Relaxed structures from a DFT study of these cases:
- an O vacancy with added F near the interface of amorphous SiO2 on amorphous InGaZnO4 (model 2)
- an O vacancy near the interface of amorphous SiO2 on amorphous InGaZnO4 (model 2)

They can include metastable forms and reference structures, such as a clean host or a free molecule. Learned potentials proposed many of the starting structures, and made any amorphous part.

A periodic cell (FGa20In20O149Si35Zn20, net moment 1 μB), relaxed in r2SCAN:
245
Lattice="11 0 0 0 11 0 0 0 26.7144" pbc="T T T"
O 6.985 1.442 0.139
In 8.409 5.79 0.104
In 10.989 9.018 0.06
Zn 9.023 1.139 0.227
O 3.516 9.035 0.151
O 7.25 3.947 0.531
Zn 10.72 3.499 0.614
O 6.709 6.909 0.74
O 6.79 9.484 0.902
Zn 5.901 0.181 1.002
O 9.739 10.524 0.988
Ga 2.539 10.503 1.101
Zn 2.655 7.545 1.24
O 9.718 7.776 1.271
Zn 2.349 2.536 1.716
O 3.955 6.226 1.685
O 4.221 0.038 1.79
O 9.534 2.384 1.781
O 1.431 9.161 1.81
O 1.017 4.056 2.007
O 1.612 0.834 2.144
O 9.078 5.306 2.097
In 8.482 9.207 2.261
Zn 10.553 0.71 2.445
Zn 10.699 6.543 2.354
In 7.891 3.418 2.579
In 5.716 6.651 2.587
O 3.536 3.31 2.947
O 1.482 6.817 2.937
In 2.838 5.226 3.184
O 6.598 1.969 3.339
O 7.466 7.622 3.456
Ga 4.555 10.242 3.455
O 8.938 10.793 3.54
O 6.746 5.05 3.634
Ga 1.617 8.572 3.637
O 3.523 8.738 3.703
O 6.356 10.16 3.739
In 0.067 3.6 3.796
Ga 8.487 5.964 3.836
Zn 4.812 2.372 3.993
Zn 1.912 0.802 4.232
O 0.171 1.627 4.257
Ga 7.355 0.638 4.415
O 9.144 4.052 4.4
O 4.432 6.241 4.419
O 10.06 6.728 4.421
O 3.842 0.61 4.477
O 0.903 9.999 4.617
Zn 10.091 0.091 5.149
O 1.557 4.622 5.079
Zn 6.87 8.663 5.109
Ga 5.734 5.131 5.317
Ga 3.709 7.7 5.453
O 1.783 7.766 5.541
O 8.622 1.326 5.636
O 4.585 3.615 5.589
O 5.018 8.998 5.967
Ga 2.782 3.608 6.138
In 0.249 6.313 6.103
O 6.642 6.717 6.138
O 8.287 9.544 6.11
O 6.168 0.905 6.193
O 2.402 1.785 6.332
In 9.044 3.223 6.402
O 7.052 4.213 6.393
In 4.267 0.061 6.502
Ga 1.073 9.462 6.462
O 10.982 10.963 6.94
O 3.964 6.668 7.039
Zn 6.144 2.64 7.137
O 9.546 5.291 7.138
Zn 7.855 0.359 7.271
Ga 7.728 5.77 7.326
O 2.67 9.857 7.27
Ga 0.903 1.464 7.425
O 10.893 2.996 7.419
O 10.853 8.303 7.449
Zn 5.555 7.745 7.492
Ga 9.034 8.802 7.576
O 2.825 4.12 7.9
O 8.044 2.243 8.112
O 1.052 6.09 8.185
Ga 2.95 5.958 8.368
O 8.178 7.375 8.389
O 4.4 0.571 8.585
Zn 10.966 4.508 8.63
Zn 3.334 2.481 8.841
O 8.368 10.101 8.785
O 5.404 2.975 8.874
O 1.664 1.438 9.122
O 7.166 5.198 9.085
O 5.388 8.671 9.101
Ga 0.647 7.797 9.223
In 3.524 9.684 9.177
O 2.567 7.708 9.567
Ga 5.563 4.565 9.72
Ga 8.579 2.695 9.786
O 4.176 5.74 9.823
Ga 8.695 6.149 9.833
O 0.508 9.557 10.043
Zn 9.844 10.559 9.992
O 9.484 4.374 10.15
O 9.922 1.494 10.199
O 10.313 7.056 10.248
In 7.061 8.934 10.262
In 5.242 1.292 10.412
Ga 0.648 2.004 10.521
O 3.859 2.832 10.808
O 1.044 3.81 10.847
O 7.329 2.202 11.109
Ga 3.704 7.088 11.137
O 3.512 10.63 11.065
O 7.872 7.085 11.217
O 6.113 10.598 11.309
O 8.748 9.726 11.52
Ga 2.728 3.921 11.664
F 5.96 4.742 11.671
In 1.577 10.142 11.736
Zn 10.598 4.714 11.877
O 5.305 7.834 11.928
O 0.917 1.126 12.106
In 9.697 7.955 12.23
O 3.031 5.684 12.257
O 2.717 8.289 12.271
In 7.65 0.381 12.416
Zn 7.073 3.324 12.72
In 4.41 9.662 12.765
O 10.801 6.308 12.864
In 6.728 6.524 12.865
Zn 1.475 7.088 13.18
O 0.323 9.067 13.322
O 2.583 3.413 13.43
O 6.154 1.865 13.477
O 8.039 4.796 13.495
O 10.308 3.523 13.615
O 8.993 0.791 13.828
O 2.457 10.511 13.8
In 0.919 2.139 13.891
O 8.245 7.623 13.882
O 5.629 10.494 14.201
In 3.423 5.081 14.296
O 5.298 6.187 14.43
Si 1.154 9.881 14.49
Si 9.155 4.179 14.569
Si 5.619 1.013 14.761
O 0.171 0.096 14.986
Si 9.53 0.059 15.135
O 2.152 6.531 15.099
O 4.16 1.539 15.25
O 8.243 3.121 15.4
Si 8.19 8.175 15.401
O 8.91 9.603 15.377
O 4.04 8.231 15.61
O 1.632 2.491 15.736
O 9.798 5.112 15.742
Si 5.306 7.223 15.721
O 6.613 8.13 15.804
O 1.461 8.96 15.778
O 6.62 1.194 16.043
Si 3.156 2.414 16.145
Si 2.529 7.793 16.067
O 3.868 3.99 16.173
O 9.233 0.918 16.461
Si 7.989 1.941 16.477
O 8.915 7.35 16.57
O 5.087 6.224 16.974
Si 9.375 5.904 17.101
Si 4.632 4.75 17.449
O 2.565 7.535 17.646
O 3.161 1.95 17.678
O 5.895 3.896 17.893
O 8.173 5.155 17.887
O 8 2.506 17.986
O 10.548 6.149 18.184
O 0.746 0.783 18.415
Si 7.39 3.892 18.524
O 3.607 4.849 18.664
Si 2.013 1.775 18.796
Si 2.574 7.928 19.217
O 1.392 3.192 19.265
O 9.868 9.773 19.261
O 2.99 9.463 19.479
Si 10.852 0.054 19.571
Si 10.851 6.546 19.736
O 1.12 7.538 19.78
O 2.887 1.091 19.979
O 3.635 7.046 20.04
O 7.386 3.914 20.132
Si 3.785 5.454 20.168
O 9.916 1.138 20.352
O 9.68 7.426 20.446
O 0.128 5.15 20.529
Si 2.555 10.616 20.544
Si 9.284 8.992 20.609
O 0.957 10.515 20.641
Si 1.255 3.985 20.672
O 5.253 5.238 20.725
O 7.691 9.054 20.961
O 2.652 4.729 21.051
Si 6.493 4.458 21.379
Si 9.382 0.595 21.796
O 0.979 2.849 21.786
O 9.815 9.984 21.836
O 7.76 0.543 21.885
O 3.189 10.499 21.994
O 5.874 3.239 22.237
Si 7.232 10.017 22.22
O 7.326 5.483 22.272
O 5.641 9.874 22.314
O 10.025 1.519 22.947
Si 4.402 10.613 23.033
Si 0.454 2.258 23.188
O 4.892 1.103 23.395
O 9.613 4.992 23.405
O 8.805 7.412 23.364
Si 8.256 5.887 23.532
Si 5.318 2.636 23.613
O 7.84 9.743 23.706
O 1.378 1.207 24.024
O 3.959 3.369 24.174
O 0.469 3.48 24.226
O 0.935 6.005 24.277
Si 8.865 8.674 24.383
O 3.887 9.917 24.384
Si 10.772 4.894 24.503
O 6.474 2.837 24.742
O 3.209 7.351 24.797
O 10.308 9.172 24.832
O 7.559 5.646 24.938
Si 2.053 6.373 25.39
O 5.576 8.316 25.449
Si 3.995 8.655 25.377
Si 1.209 1.257 25.654
Si 3.467 3.521 25.708
O 8.153 8.199 25.787
O 2.755 4.957 25.905
O 10.232 4.902 26.051
O 10.789 1.821 26.19
O 2.386 2.356 26.239
O 1.538 10.797 26.256
Si 6.378 2.909 26.367
Si 6.732 8.254 26.546
O 1.298 7.142 26.593
O 4.769 3.176 26.656

A periodic cell (FGa20In20O149Si35Zn20, charge +1), relaxed in r2SCAN:
245
Lattice="11 0 0 0 11 0 0 0 26.7144" pbc="T T T"
In 8.396 5.781 0.085
In 10.986 9.03 0.06
Zn 9.021 1.157 0.229
O 6.984 1.449 0.156
O 3.523 9.046 0.156
O 7.25 3.947 0.538
Zn 10.726 3.514 0.605
O 6.709 6.903 0.745
O 6.786 9.477 0.905
Zn 5.883 0.163 0.957
O 9.735 10.542 0.992
Ga 2.541 10.511 1.097
Zn 2.658 7.555 1.234
O 9.729 7.806 1.294
Zn 2.355 2.549 1.698
O 3.952 6.236 1.694
O 4.222 0.052 1.79
O 9.551 2.407 1.804
O 1.438 9.17 1.816
O 1.023 4.077 2.005
O 1.613 0.848 2.145
O 9.079 5.324 2.096
Zn 10.707 6.55 2.338
In 8.481 9.225 2.258
Zn 10.559 0.717 2.438
In 7.894 3.434 2.58
In 5.718 6.658 2.586
O 3.504 3.308 2.982
O 1.478 6.824 2.953
In 2.831 5.235 3.182
O 6.604 2.002 3.369
O 7.462 7.638 3.46
Ga 4.557 10.257 3.453
O 8.939 10.805 3.546
O 6.753 5.066 3.638
Ga 1.62 8.582 3.635
O 3.526 8.752 3.717
In 0.058 3.595 3.772
Ga 8.492 5.986 3.828
O 6.356 10.178 3.751
Zn 4.812 2.385 3.998
Zn 1.918 0.807 4.209
O 0.183 1.636 4.275
Ga 7.361 0.653 4.413
O 9.155 4.065 4.407
O 4.431 6.249 4.422
O 10.056 6.743 4.436
O 3.84 0.62 4.482
O 0.91 10.005 4.62
Zn 10.097 0.104 5.146
O 1.54 4.625 5.09
Zn 6.868 8.68 5.107
Ga 5.737 5.141 5.314
Ga 3.711 7.71 5.452
O 8.622 1.331 5.644
O 4.586 3.63 5.601
O 1.783 7.773 5.555
O 5.016 9.01 5.979
Ga 2.78 3.62 6.139
In 0.252 6.316 6.098
O 6.642 6.727 6.138
O 8.278 9.557 6.123
O 6.161 0.918 6.206
O 2.422 1.796 6.364
In 9.045 3.228 6.4
O 7.059 4.224 6.39
In 4.262 0.076 6.503
Ga 1.077 9.468 6.462
O 10.983 10.966 6.939
O 3.962 6.679 7.042
Zn 6.142 2.656 7.132
O 9.553 5.296 7.141
Zn 7.849 0.364 7.27
Ga 7.736 5.781 7.314
O 2.669 9.872 7.282
Ga 0.903 1.467 7.423
O 10.887 2.995 7.43
Zn 5.558 7.751 7.486
O 10.852 8.315 7.456
Ga 9.036 8.815 7.581
O 2.818 4.133 7.904
O 8.036 2.249 8.116
O 1.046 6.098 8.183
Ga 2.943 5.971 8.363
O 8.183 7.382 8.385
O 4.41 0.576 8.593
Zn 10.967 4.511 8.63
Zn 3.32 2.483 8.832
O 8.358 10.103 8.796
O 5.395 2.997 8.869
O 1.66 1.431 9.123
O 7.164 5.211 9.071
O 5.386 8.658 9.105
Ga 0.635 7.803 9.223
In 3.536 9.688 9.176
O 2.555 7.722 9.566
Ga 5.563 4.591 9.703
Ga 8.574 2.69 9.789
O 4.167 5.75 9.821
Ga 8.691 6.15 9.826
Zn 9.81 10.57 10.025
O 9.474 4.373 10.149
O 0.466 9.55 10.063
O 9.922 1.499 10.198
O 10.307 7.048 10.245
In 7.053 8.935 10.261
In 5.267 1.326 10.392
Ga 0.648 2.002 10.519
O 3.839 2.81 10.802
O 1.042 3.811 10.837
O 7.313 2.195 11.101
Ga 3.694 7.085 11.143
O 3.49 10.604 11.064
O 7.858 7.084 11.204
O 6.089 10.611 11.27
O 8.707 9.718 11.535
F 5.967 4.748 11.644
Ga 2.726 3.912 11.66
In 1.56 10.136 11.73
Zn 10.594 4.709 11.874
O 5.296 7.844 11.927
O 0.916 1.125 12.102
In 9.686 7.952 12.225
O 3.038 5.67 12.255
O 2.703 8.272 12.273
In 7.567 0.34 12.473
Zn 7.09 3.325 12.707
In 4.375 9.653 12.773
O 10.794 6.307 12.853
In 6.722 6.522 12.857
Zn 1.466 7.077 13.192
O 0.309 9.068 13.3
O 2.576 3.403 13.423
O 6.115 1.909 13.469
O 8.045 4.802 13.47
O 10.307 3.526 13.603
O 8.976 0.789 13.801
O 2.453 10.493 13.791
In 0.908 2.135 13.889
O 8.238 7.617 13.866
O 5.67 10.527 14.131
In 3.412 5.064 14.301
O 5.286 6.174 14.403
Si 1.139 9.873 14.477
Si 9.153 4.188 14.559
Si 5.607 1.035 14.748
O 0.159 0.096 14.957
Si 9.515 0.061 15.113
O 2.146 6.52 15.092
O 4.138 1.508 15.248
O 8.895 9.604 15.346
O 8.236 3.126 15.376
Si 8.179 8.173 15.386
O 4.028 8.228 15.564
O 1.624 2.486 15.728
O 9.79 5.124 15.728
Si 5.291 7.217 15.693
O 6.594 8.13 15.764
O 1.44 8.945 15.756
O 6.615 1.204 16.02
Si 3.145 2.399 16.147
Si 2.522 7.79 16.055
O 3.866 3.973 16.158
O 9.226 0.923 16.435
Si 7.986 1.95 16.462
O 8.895 7.353 16.559
O 5.067 6.218 16.942
Si 9.366 5.91 17.096
Si 4.624 4.745 17.439
O 2.578 7.551 17.631
O 3.15 1.945 17.679
O 5.892 3.898 17.878
O 8.165 5.156 17.875
O 7.997 2.51 17.97
O 10.539 6.159 18.174
O 0.738 0.783 18.418
Si 7.385 3.894 18.518
O 3.599 4.85 18.649
Si 2.003 1.773 18.804
Si 2.576 7.934 19.21
O 1.387 3.193 19.264
O 9.859 9.778 19.266
O 2.992 9.468 19.478
Si 10.847 0.053 19.579
Si 10.848 6.553 19.729
O 1.119 7.542 19.759
O 2.881 1.092 19.985
O 3.635 7.047 20.026
O 7.382 3.909 20.124
Si 3.782 5.454 20.158
O 9.915 1.14 20.362
O 9.68 7.43 20.446
O 0.125 5.156 20.519
Si 2.552 10.615 20.549
Si 9.28 8.994 20.616
O 0.955 10.511 20.643
Si 1.251 3.991 20.67
O 5.252 5.233 20.706
O 2.65 4.732 21.043
O 7.688 9.054 20.971
Si 6.491 4.461 21.371
Si 9.382 0.596 21.806
O 0.974 2.862 21.791
O 9.812 9.983 21.845
O 7.759 0.544 21.9
O 3.183 10.497 22
O 5.875 3.251 22.243
Si 7.229 10.018 22.229
O 7.327 5.492 22.255
O 5.638 9.879 22.32
O 10.027 1.52 22.957
Si 4.399 10.62 23.034
Si 0.452 2.266 23.191
O 4.884 1.113 23.394
O 9.607 4.989 23.405
O 8.81 7.411 23.37
Si 8.25 5.888 23.522
Si 5.315 2.643 23.613
O 7.83 9.738 23.718
O 1.38 1.219 24.032
O 3.959 3.378 24.181
O 0.466 3.485 24.237
O 0.928 6.014 24.283
Si 8.864 8.673 24.385
O 3.891 9.929 24.393
Si 10.767 4.9 24.5
O 6.468 2.834 24.751
O 3.201 7.36 24.806
O 10.302 9.182 24.839
O 7.544 5.642 24.925
Si 2.045 6.38 25.395
Si 3.995 8.662 25.377
O 5.575 8.312 25.453
Si 1.207 1.267 25.657
Si 3.466 3.533 25.711
O 8.159 8.185 25.795
O 2.749 4.965 25.915
O 10.226 4.913 26.052
O 10.789 1.831 26.204
O 2.385 2.365 26.252
O 1.532 10.806 26.263
Si 6.371 2.912 26.372
Si 6.733 8.247 26.545
O 1.292 7.148 26.604
O 4.764 3.186 26.669

A periodic cell (FGa20In20O149Si35Zn20, charge +1), relaxed in HSE06:
245
Lattice="11 0 0 0 11 0 0 0 26.7144" pbc="T T T"
In 8.342 5.675 0.04
O 6.951 1.395 0.129
In 0 9.036 0.068
O 3.542 9.059 0.127
Zn 9.009 1.139 0.195
O 7.229 3.885 0.532
Zn 10.709 3.502 0.611
O 6.734 6.861 0.735
Zn 5.869 0.082 0.913
O 6.815 9.425 0.911
O 9.745 10.549 0.979
Ga 2.553 10.523 1.088
Zn 2.692 7.571 1.22
O 9.797 7.858 1.353
Zn 2.341 2.585 1.701
O 3.991 6.268 1.72
O 4.231 0.026 1.797
O 9.506 2.386 1.753
O 1.478 9.175 1.809
O 0.984 4.082 2.021
O 1.628 0.865 2.126
O 9.062 5.326 2.055
Zn 10.744 6.516 2.3
In 8.52 9.232 2.258
Zn 10.554 0.749 2.414
In 7.912 3.428 2.59
In 5.759 6.664 2.589
O 3.491 3.341 2.99
O 1.51 6.826 2.952
In 2.878 5.273 3.203
O 6.611 2.035 3.401
O 7.481 7.649 3.456
Ga 4.559 10.273 3.475
O 8.939 10.814 3.539
O 6.779 5.082 3.643
Ga 1.638 8.584 3.628
O 3.534 8.769 3.741
In 0.109 3.621 3.828
Ga 8.516 5.994 3.791
O 6.353 10.197 3.771
Zn 4.805 2.408 4.006
Zn 1.916 0.786 4.173
O 0.195 1.649 4.248
Ga 7.368 0.665 4.403
O 9.179 4.047 4.378
O 4.457 6.273 4.432
O 10.088 6.699 4.415
O 3.837 0.635 4.496
O 0.922 10.002 4.612
Zn 10.107 0.127 5.136
O 1.564 4.645 5.11
Zn 6.877 8.697 5.111
Ga 5.761 5.16 5.317
Ga 3.721 7.73 5.462
O 8.617 1.335 5.643
O 4.597 3.668 5.601
O 1.789 7.788 5.558
O 5.023 9.028 5.989
In 0.268 6.342 6.092
O 8.288 9.562 6.134
O 6.152 0.937 6.239
Ga 2.805 3.648 6.165
O 6.645 6.732 6.153
O 2.446 1.832 6.399
In 9.036 3.232 6.379
O 7.077 4.234 6.394
In 4.263 0.1 6.522
Ga 1.099 9.488 6.461
O 0.014 10.99 6.915
O 9.564 5.308 7.101
O 3.95 6.71 7.055
Zn 6.159 2.676 7.162
Zn 7.845 0.369 7.268
Ga 7.757 5.795 7.31
O 2.687 9.886 7.296
Ga 0.91 1.494 7.421
O 10.877 3.007 7.392
Zn 5.555 7.765 7.49
O 10.87 8.345 7.464
Ga 9.052 8.827 7.586
O 2.836 4.163 7.923
O 8.05 2.263 8.122
O 1.038 6.115 8.177
Ga 2.937 6.001 8.377
O 8.216 7.383 8.373
O 4.408 0.59 8.618
Zn 10.927 4.537 8.578
O 8.368 10.105 8.802
Zn 3.306 2.501 8.857
O 5.401 3.029 8.9
O 1.636 1.467 9.126
O 7.171 5.244 9.064
O 5.406 8.675 9.113
Ga 0.632 7.821 9.233
In 3.558 9.69 9.185
O 2.548 7.726 9.576
Ga 5.576 4.636 9.699
Ga 8.587 2.699 9.796
O 4.172 5.774 9.829
Ga 8.688 6.177 9.834
Zn 9.807 10.581 10.046
O 9.479 4.392 10.13
O 0.459 9.558 10.087
O 9.925 1.511 10.22
O 10.298 7.074 10.254
In 7.059 8.97 10.262
In 5.296 1.356 10.381
Ga 0.651 1.998 10.55
O 3.822 2.765 10.828
O 1.05 3.788 10.908
O 7.327 2.208 11.108
O 3.474 10.55 11.077
Ga 3.679 7.075 11.17
O 7.84 7.106 11.208
O 6.096 10.643 11.251
O 8.692 9.722 11.545
F 5.979 4.76 11.639
Ga 2.74 3.885 11.698
In 1.554 10.12 11.747
Zn 10.595 4.711 11.881
O 5.272 7.842 11.959
O 0.919 1.11 12.128
In 9.669 7.961 12.232
O 3.058 5.643 12.272
O 2.678 8.247 12.292
In 7.553 0.344 12.48
Zn 7.079 3.328 12.719
O 10.768 6.318 12.847
In 4.348 9.636 12.786
In 6.714 6.539 12.866
Zn 1.435 7.077 13.226
O 0.299 9.06 13.313
O 6.131 1.892 13.479
O 2.59 3.403 13.463
O 8.034 4.795 13.5
O 10.298 3.513 13.615
O 8.951 0.736 13.823
O 2.445 10.468 13.801
In 0.911 2.145 13.897
O 8.219 7.627 13.874
O 5.643 10.52 14.119
In 3.419 5.071 14.315
O 5.291 6.173 14.418
Si 1.13 9.863 14.488
Si 9.146 4.168 14.572
Si 5.605 1.02 14.749
O 0.15 0.079 14.968
Si 9.511 0.03 15.133
O 2.15 6.515 15.099
O 4.147 1.513 15.251
O 8.238 3.098 15.385
Si 8.173 8.155 15.404
O 8.912 9.57 15.388
O 4.029 8.216 15.578
O 1.627 2.454 15.734
O 9.794 5.091 15.743
Si 5.292 7.209 15.71
O 6.591 8.123 15.787
O 1.44 8.931 15.761
O 6.614 1.172 16.018
Si 3.147 2.393 16.149
Si 2.524 7.783 16.062
O 3.855 3.971 16.167
O 9.219 0.897 16.448
Si 7.979 1.92 16.465
O 8.878 7.308 16.559
O 5.063 6.206 16.949
Si 9.369 5.88 17.105
Si 4.627 4.733 17.442
O 2.577 7.533 17.632
O 3.161 1.937 17.679
O 5.901 3.888 17.856
O 8.185 5.118 17.892
O 7.981 2.477 17.971
O 10.543 6.151 18.173
O 0.757 0.776 18.423
Si 7.383 3.864 18.513
O 3.621 4.836 18.666
Si 2.023 1.761 18.808
Si 2.585 7.919 19.206
O 1.411 3.179 19.274
O 9.882 9.772 19.259
O 2.998 9.452 19.46
Si 10.867 0.044 19.578
Si 10.86 6.541 19.724
O 1.134 7.52 19.758
O 2.904 1.071 19.978
O 3.649 7.041 20.022
O 7.361 3.879 20.115
Si 3.792 5.451 20.167
O 9.934 1.128 20.356
O 9.701 7.427 20.439
O 0.133 5.143 20.507
Si 2.571 10.596 20.535
Si 9.302 8.989 20.603
O 0.975 10.501 20.638
Si 1.263 3.986 20.669
O 5.253 5.234 20.731
O 2.652 4.738 21.046
O 7.714 9.048 20.958
Si 6.496 4.45 21.366
Si 9.403 0.586 21.797
O 0.986 2.866 21.794
O 9.832 9.977 21.832
O 7.785 0.53 21.899
O 3.212 10.458 21.979
O 5.889 3.247 22.247
O 7.359 5.48 22.22
Si 7.263 10.003 22.221
O 5.674 9.87 22.306
O 10.043 1.514 22.944
Si 4.426 10.6 23.008
Si 0.46 2.265 23.187
O 4.882 1.101 23.359
O 9.619 4.983 23.401
O 8.824 7.393 23.365
Si 8.261 5.874 23.498
Si 5.314 2.624 23.601
O 7.86 9.716 23.709
O 1.385 1.221 24.027
O 3.961 3.358 24.167
O 0.467 3.48 24.233
O 0.936 6.003 24.291
Si 8.883 8.648 24.385
O 3.938 9.907 24.369
Si 10.773 4.894 24.499
O 6.457 2.798 24.747
O 3.216 7.355 24.791
O 7.526 5.615 24.88
O 10.315 9.152 24.852
Si 2.064 6.377 25.387
Si 4.02 8.648 25.361
O 5.593 8.284 25.465
Si 1.21 1.274 25.651
Si 3.468 3.525 25.693
O 8.179 8.148 25.788
O 2.78 4.968 25.897
O 10.214 4.904 26.042
O 10.791 1.828 26.191
O 2.375 2.381 26.242
O 1.546 10.819 26.256
Si 6.35 2.857 26.364
Si 6.761 8.206 26.544
O 1.323 7.143 26.6
O 4.752 3.159 26.655

A periodic cell (FGa20In20O150Si35Zn20, charge -1), relaxed in r2SCAN:
246
Lattice="11 0 0 0 11 0 0 0 26.7144" pbc="T T T"
In 0.011 9.076 0.047
In 8.396 5.832 0.069
O 3.522 9.092 0.146
Zn 9.025 1.193 0.238
O 6.993 1.478 0.157
O 7.247 3.987 0.497
Zn 10.716 3.552 0.602
O 6.697 6.953 0.713
O 6.829 9.539 0.876
O 9.765 10.581 0.973
Zn 5.941 0.228 1.083
Ga 2.549 10.561 1.12
Zn 2.653 7.607 1.245
O 9.736 7.839 1.236
Zn 2.343 2.581 1.748
O 3.963 6.294 1.656
O 4.231 0.09 1.8
O 9.53 2.444 1.77
O 1.441 9.215 1.814
O 1.008 4.103 1.99
O 9.07 5.37 2.05
O 1.628 0.881 2.164
In 8.516 9.265 2.239
Zn 10.714 6.592 2.304
Zn 10.567 0.756 2.454
In 7.885 3.489 2.555
In 5.714 6.721 2.577
O 3.583 3.396 2.88
O 1.494 6.876 2.913
In 2.862 5.296 3.178
O 6.598 2.037 3.317
O 7.476 7.701 3.397
Ga 4.562 10.324 3.48
O 8.936 10.861 3.512
O 6.745 5.114 3.6
Ga 1.625 8.636 3.652
O 3.531 8.827 3.72
O 6.373 10.259 3.701
In 0.049 3.629 3.77
Ga 8.475 6.033 3.804
Zn 4.812 2.449 3.99
O 0.138 1.665 4.223
Zn 1.901 0.865 4.328
O 10.058 6.834 4.308
Ga 7.364 0.724 4.412
O 9.133 4.133 4.351
O 4.441 6.339 4.389
O 3.866 0.688 4.505
O 0.878 10.052 4.629
O 1.551 4.678 4.994
Zn 6.953 8.736 5.071
Zn 10.06 0.103 5.158
Ga 5.735 5.217 5.313
O 4.558 3.72 5.515
O 1.795 7.83 5.49
Ga 3.747 7.816 5.472
O 8.632 1.417 5.616
In 0.267 6.391 5.94
O 5.135 9.078 5.924
O 6.732 6.774 5.997
Ga 2.776 3.687 6.095
O 8.372 9.659 6.064
O 6.198 1.013 6.226
O 2.308 1.89 6.215
In 8.97 3.332 6.372
O 7.009 4.282 6.424
In 4.353 0.084 6.512
Ga 1.062 9.527 6.506
O 0.006 0.056 6.921
O 9.523 5.427 6.938
O 4.107 6.765 6.999
O 2.773 9.789 7.105
Zn 7.903 0.445 7.292
Zn 6.178 2.72 7.27
O 10.841 3.142 7.31
Ga 7.757 5.915 7.321
Ga 0.855 1.605 7.378
Zn 5.713 7.854 7.468
O 10.808 8.39 7.524
Ga 8.977 8.884 7.598
O 2.907 4.212 7.835
O 1.201 6.184 7.837
O 8.071 2.285 8.148
Ga 3.046 6.055 8.292
O 7.925 7.561 8.31
Zn 10.996 4.697 8.392
O 4.324 0.611 8.569
O 8.319 10.165 8.812
Zn 3.373 2.621 8.857
O 1.626 1.792 9.015
O 5.413 3.022 8.993
O 7.216 5.199 9.014
O 5.286 8.721 9.08
In 3.405 9.701 9.131
Ga 0.515 7.543 9.194
F 1.318 10.255 9.446
O 2.452 7.624 9.563
O 10.398 6.068 9.653
O 4.235 5.775 9.762
Ga 8.533 2.426 9.909
Ga 5.658 4.601 9.896
O 9.965 1.286 10.129
Ga 8.646 5.709 10.067
Zn 9.716 10.371 10.174
In 6.943 8.817 10.296
In 5.176 1.221 10.421
Ga 0.655 1.886 10.532
O 10.835 8.707 10.602
O 3.726 2.665 10.845
O 9.015 4.012 10.782
O 7.219 1.877 11.117
O 0.953 3.647 11.073
Ga 3.714 7.013 11.11
O 3.393 10.537 11.073
O 8.019 7.016 11.192
O 5.939 10.49 11.331
O 8.499 9.662 11.634
In 1.46 9.897 11.623
Ga 2.683 3.816 11.713
O 6.013 4.692 11.706
O 5.344 7.774 11.867
O 0.865 0.913 12.082
Zn 10.479 4.506 12.051
O 3.005 5.6 12.228
In 9.652 7.979 12.312
O 2.721 8.185 12.264
In 7.408 0.232 12.591
Zn 7.062 3.307 12.559
O 10.778 6.273 12.675
In 4.353 9.623 12.72
In 6.74 6.338 12.784
Zn 1.454 6.961 13.126
O 0.338 8.972 13.366
O 2.653 3.322 13.491
O 6.195 1.912 13.596
O 8.089 4.639 13.633
O 10.355 3.338 13.75
O 2.473 10.44 13.812
O 8.891 0.6 13.904
In 0.996 1.974 13.86
O 8.19 7.494 13.884
O 5.662 10.497 14.126
In 3.498 5.035 14.249
O 5.303 6.181 14.41
Si 1.173 9.817 14.495
Si 9.177 3.996 14.672
Si 5.63 0.989 14.797
O 0.165 0.021 14.985
O 2.179 6.465 15.06
Si 9.525 10.901 15.174
O 4.158 1.448 15.294
Si 8.173 8.037 15.405
O 9.041 9.384 15.403
O 8.319 2.961 15.574
O 4.038 8.191 15.617
O 1.639 2.383 15.735
Si 5.315 7.199 15.702
O 9.873 4.97 15.8
O 6.595 8.145 15.797
O 1.461 8.897 15.793
Si 2.528 7.723 16.041
O 6.598 1.057 16.113
Si 3.162 2.375 16.139
O 3.898 3.945 16.151
O 9.196 0.68 16.55
Si 7.989 1.748 16.572
O 8.774 7.135 16.586
O 5.135 6.177 16.952
Si 9.401 5.763 17.13
Si 4.682 4.7 17.419
O 2.562 7.453 17.625
O 3.179 1.971 17.695
O 5.944 3.841 17.866
O 8.304 4.938 17.982
O 7.945 2.289 18.096
O 10.565 6.159 18.184
O 0.75 0.789 18.399
Si 7.409 3.732 18.559
O 3.663 4.81 18.644
Si 2.016 1.779 18.787
Si 2.584 7.904 19.177
O 1.392 3.193 19.263
O 9.853 9.782 19.252
O 3.001 9.446 19.421
Si 10.857 0.05 19.548
Si 10.866 6.554 19.732
O 1.136 7.544 19.776
O 2.878 1.077 19.972
O 3.652 7.035 20.004
Si 3.819 5.444 20.133
O 7.356 3.797 20.167
O 9.949 1.145 20.348
O 9.698 7.437 20.45
O 0.151 5.163 20.535
Si 2.56 10.586 20.5
Si 9.291 9 20.608
O 0.963 10.475 20.598
Si 1.276 3.995 20.665
O 5.287 5.257 20.705
O 2.684 4.727 21.024
O 7.699 9.067 20.967
Si 6.494 4.444 21.376
Si 9.404 0.609 21.787
O 1.005 2.866 21.787
O 9.828 9.996 21.832
O 7.78 0.563 21.874
O 3.196 10.452 21.95
O 7.363 5.472 22.232
Si 7.245 10.042 22.218
O 5.831 3.272 22.258
O 5.655 9.906 22.317
O 10.042 1.539 22.938
Si 4.386 10.621 23.008
Si 0.468 2.283 23.187
O 8.801 7.439 23.337
O 4.833 1.127 23.36
O 9.646 5.035 23.378
Si 8.273 5.904 23.498
Si 5.279 2.648 23.62
O 7.854 9.773 23.703
O 1.385 1.235 24.032
O 3.935 3.392 24.19
O 0.48 3.512 24.216
O 0.965 6.036 24.272
Si 8.876 8.693 24.367
O 3.862 9.936 24.359
Si 10.793 4.932 24.488
O 6.447 2.819 24.741
O 3.237 7.373 24.813
O 10.319 9.187 24.815
O 7.565 5.653 24.896
Si 2.068 6.407 25.4
O 5.589 8.391 25.435
Si 4 8.698 25.379
Si 1.208 1.296 25.662
Si 3.46 3.551 25.729
O 8.158 8.204 25.762
O 2.754 4.989 25.925
O 10.236 4.949 26.028
O 10.785 1.867 26.178
O 2.379 2.389 26.25
O 1.537 10.838 26.267
Si 6.372 2.929 26.365
Si 6.743 8.305 26.533
O 1.305 7.191 26.586
O 4.767 3.203 26.662
